Relaxed surfaces of ZnGeN2 (Pna21)

Miller indices refer to the conventional cell with roughly a = 5.5 Å, b = 6.4 Å, c = 5.2 Å. A slab's termination, or an adsorbate's site, needn't be the most stable one. Unless it was free, the lattice is the bulk crystal's, which may come from another functional.

A (100) slab (8 Ge, 16 N and 8 Zn atoms), relaxed in r2SCAN+rVV10:
32
Lattice="5.1758 0 0 0 6.4099 0 0 0 23.1511" pbc="T T F"
N 4.614 2.341 6.927
Zn 2.752 2.413 7.229
N 4.436 5.687 7.208
Ge 2.7 5.647 7.412
N 1.823 0.75 7.812
Ge 5.125 0.886 7.812
Zn 5.165 3.953 7.824
N 1.995 4.095 8.04
N 4.622 0.873 9.677
Zn 2.6 0.798 9.824
N 4.436 3.901 9.867
Ge 2.593 3.982 9.85
Ge 5.155 2.379 10.612
N 1.842 2.475 10.583
Zn 5.164 5.601 10.629
N 2.019 5.5 10.747
N 4.607 2.295 12.404
Zn 2.576 2.396 12.522
Ge 2.567 5.584 12.539
N 4.43 5.68 12.568
N 1.848 0.696 13.284
Ge 0.005 0.777 13.301
Zn 0.012 4.003 13.327
N 2.034 4.078 13.474
N 4.583 0.89 15.111
Zn 2.577 0.748 15.327
N 4.411 3.955 15.339
Ge 2.537 4.091 15.339
Ge 0.112 2.442 15.739
N 1.848 2.482 15.943
Zn 0.164 5.618 15.922
N 2.026 5.546 16.224

A (120) slab (16 Ge, 32 N and 16 Zn atoms), relaxed in r2SCAN+rVV10:
64
Lattice="5.1758 0 0 0 12.616 0 0 0 23.398" pbc="T T F"
N 1.908 10.94 6.942
N 2.012 1.647 6.994
N 2.01 4.664 7.236
N 1.86 7.683 7.181
Zn 0.157 1.501 7.295
Zn 0.108 4.632 7.376
Ge 0.133 7.796 7.423
Ge 0.24 10.947 7.357
Zn 2.595 12.598 7.754
N 4.418 6.329 7.948
Zn 2.59 9.396 7.888
N 4.571 9.376 7.867
Ge 2.54 3.048 7.958
Ge 2.552 6.195 8
N 4.578 12.407 8.055
N 4.413 3.076 8.152
N 1.841 3.02 9.747
N 2.031 6.303 9.819
Ge 5.169 2.993 9.868
Zn 0.01 6.155 9.938
N 1.832 12.375 9.871
Ge 5.165 12.489 9.868
Zn 0.004 9.371 9.966
N 2.018 9.357 9.957
Zn 2.549 1.436 10.739
N 4.58 1.426 10.671
N 4.416 11.034 10.733
N 4.592 4.476 10.84
Zn 2.561 4.571 10.762
Ge 2.578 7.786 10.772
Ge 2.555 10.95 10.762
N 4.442 7.771 10.906
N 1.854 7.691 12.493
Ge 5.143 4.512 12.636
Ge 5.165 7.676 12.626
Zn 5.149 10.89 12.636
N 2.004 10.986 12.559
N 1.992 1.42 12.727
Zn 5.137 1.409 12.659
N 1.828 4.428 12.665
Zn 2.592 6.091 13.432
N 4.606 6.105 13.441
Ge 2.577 2.973 13.53
N 4.42 3.087 13.527
Zn 2.598 9.307 13.46
Ge 2.582 12.469 13.53
N 4.618 9.159 13.579
N 4.429 12.442 13.651
N 1.825 12.386 15.246
N 1.99 3.055 15.343
Ge 5.14 9.267 15.398
Ge 5.128 12.414 15.44
Zn 0.002 6.066 15.51
N 1.983 6.086 15.531
N 1.83 9.133 15.45
Zn 0.007 2.864 15.644
Ge 2.828 4.515 16.041
Ge 2.721 7.666 15.975
Zn 2.696 10.83 16.022
Zn 2.745 1.345 16.103
N 4.447 7.779 16.217
N 4.598 10.797 16.162
N 4.599 1.199 16.404
N 4.496 4.522 16.456

A (100) slab (12 Ge, 24 N and 12 Zn atoms), relaxed in r2SCAN+rVV10 with the first 24 atoms held:
48
Lattice="5.1758 0 0 0 6.4099 0 0 0 28.5842" pbc="T T F"
Ge 0.006 2.401 10.634
N 1.864 2.498 10.578
N 2.034 5.512 10.748
Zn 0.002 5.611 10.67
N 4.622 2.307 12.403
Zn 2.59 2.407 12.481
Ge 2.594 5.606 12.517
N 4.452 5.703 12.573
N 1.864 0.707 13.295
Ge 0.006 0.804 13.351
Zn 0.002 4.003 13.387
N 2.034 4.103 13.464
N 4.622 0.898 15.12
Zn 2.59 0.798 15.197
Ge 2.594 4.009 15.234
N 4.452 3.912 15.29
N 1.864 2.498 16.011
Ge 0.006 2.401 16.067
Zn 0.002 5.611 16.104
N 2.034 5.512 16.181
N 4.622 2.307 17.836
Zn 2.59 2.407 17.914
Ge 2.594 5.606 17.95
N 4.452 5.703 18.006
N 4.642 2.356 6.937
Zn 2.779 2.429 7.23
N 4.462 5.705 7.217
Ge 2.725 5.664 7.413
N 1.85 0.766 7.82
Ge 5.151 0.903 7.83
Zn 0.012 3.97 7.836
N 2.02 4.113 8.04
N 4.652 0.89 9.693
Zn 2.629 0.816 9.821
Ge 2.622 4.001 9.844
N 4.462 3.92 9.875
N 1.874 0.715 18.709
Ge 0.034 0.796 18.74
Zn 0.042 4.021 18.763
N 2.064 4.095 18.891
N 4.608 0.908 20.544
Zn 2.6 0.765 20.748
N 4.438 3.971 20.765
Ge 2.563 4.108 20.754
Ge 0.137 2.459 21.171
N 1.874 2.5 21.367
Zn 0.191 5.633 21.354
N 2.054 5.561 21.647

A (120) slab (24 Ge, 48 N and 24 Zn atoms), relaxed in r2SCAN+rVV10 with the first 32 atoms held:
96
Lattice="5.1758 0 0 0 12.616 0 0 0 28.9189" pbc="T T F"
N 1.864 7.683 12.491
Zn 0.002 1.408 12.617
Ge 0.006 4.53 12.598
Ge 0.006 7.681 12.603
Zn 0.002 10.867 12.622
N 2.034 10.984 12.575
N 2.034 1.424 12.742
N 1.864 4.432 12.654
N 4.622 6.102 13.416
N 4.452 3.093 13.505
Zn 2.59 6.118 13.542
Zn 2.59 9.275 13.537
Ge 2.594 2.995 13.56
N 4.622 9.157 13.583
Ge 2.594 12.46 13.555
N 4.452 12.459 13.668
N 2.034 3.048 15.336
N 1.864 12.362 15.251
Zn 0.002 2.93 15.382
Zn 0.002 6.087 15.377
N 1.864 9.112 15.414
Ge 0.006 9.21 15.359
Ge 0.006 12.361 15.364
N 2.034 6.103 15.503
N 4.622 10.781 16.177
N 4.622 1.221 16.344
Zn 2.59 1.338 16.297
Ge 2.594 4.524 16.315
Ge 2.594 7.675 16.321
N 4.452 7.773 16.265
Zn 2.59 10.797 16.302
N 4.452 4.522 16.428
N 1.928 10.939 6.946
N 2.034 1.642 6.994
N 2.03 4.663 7.231
N 1.878 7.686 7.177
Zn 0.179 1.496 7.289
Zn 0.127 4.633 7.366
Ge 0.151 7.797 7.414
Ge 0.258 10.944 7.353
Zn 2.614 12.595 7.767
N 4.436 6.329 7.938
Zn 2.606 9.396 7.9
N 4.588 9.376 7.864
Ge 2.562 3.046 7.955
Ge 2.569 6.195 7.997
N 4.436 3.073 8.143
N 4.598 12.404 8.059
N 1.867 3.019 9.744
N 2.049 6.304 9.812
Ge 0.021 2.992 9.854
Zn 0.028 6.162 9.923
N 1.856 12.374 9.878
Ge 0.014 12.484 9.866
Zn 0.022 9.372 9.959
N 2.036 9.36 9.962
N 4.604 1.426 10.664
N 4.438 11.037 10.743
Zn 2.569 1.439 10.75
N 4.614 4.475 10.821
Zn 2.583 4.579 10.764
Ge 2.586 7.784 10.784
Ge 2.573 10.948 10.78
N 4.453 7.773 10.894
N 1.865 4.432 18.025
Ge 5.161 1.258 18.139
Ge 5.174 4.421 18.135
N 2.026 7.73 18.098
N 1.85 1.168 18.176
Zn 5.171 7.626 18.155
Zn 5.157 10.766 18.169
N 2.016 10.779 18.255
Zn 2.61 2.833 18.96
N 4.624 2.845 18.957
Zn 2.616 6.043 18.996
N 4.444 12.447 19.041
N 4.636 5.901 19.107
Ge 2.609 9.213 19.065
Ge 2.602 12.337 19.053
N 4.455 9.187 19.175
N 1.848 9.132 20.776
Ge 5.157 6.01 20.922
N 2.01 12.418 20.86
Zn 0.018 2.809 21.019
N 1.848 5.876 20.981
Ge 5.15 9.159 20.964
N 2 2.829 21.055
Zn 0.026 12.226 21.152
Ge 2.739 4.408 21.505
Ge 2.846 1.261 21.566
Zn 2.715 7.572 21.552
Zn 2.767 10.709 21.63
N 4.466 4.52 21.742
N 4.618 7.542 21.688
N 4.622 10.563 21.925
N 4.516 1.266 21.973
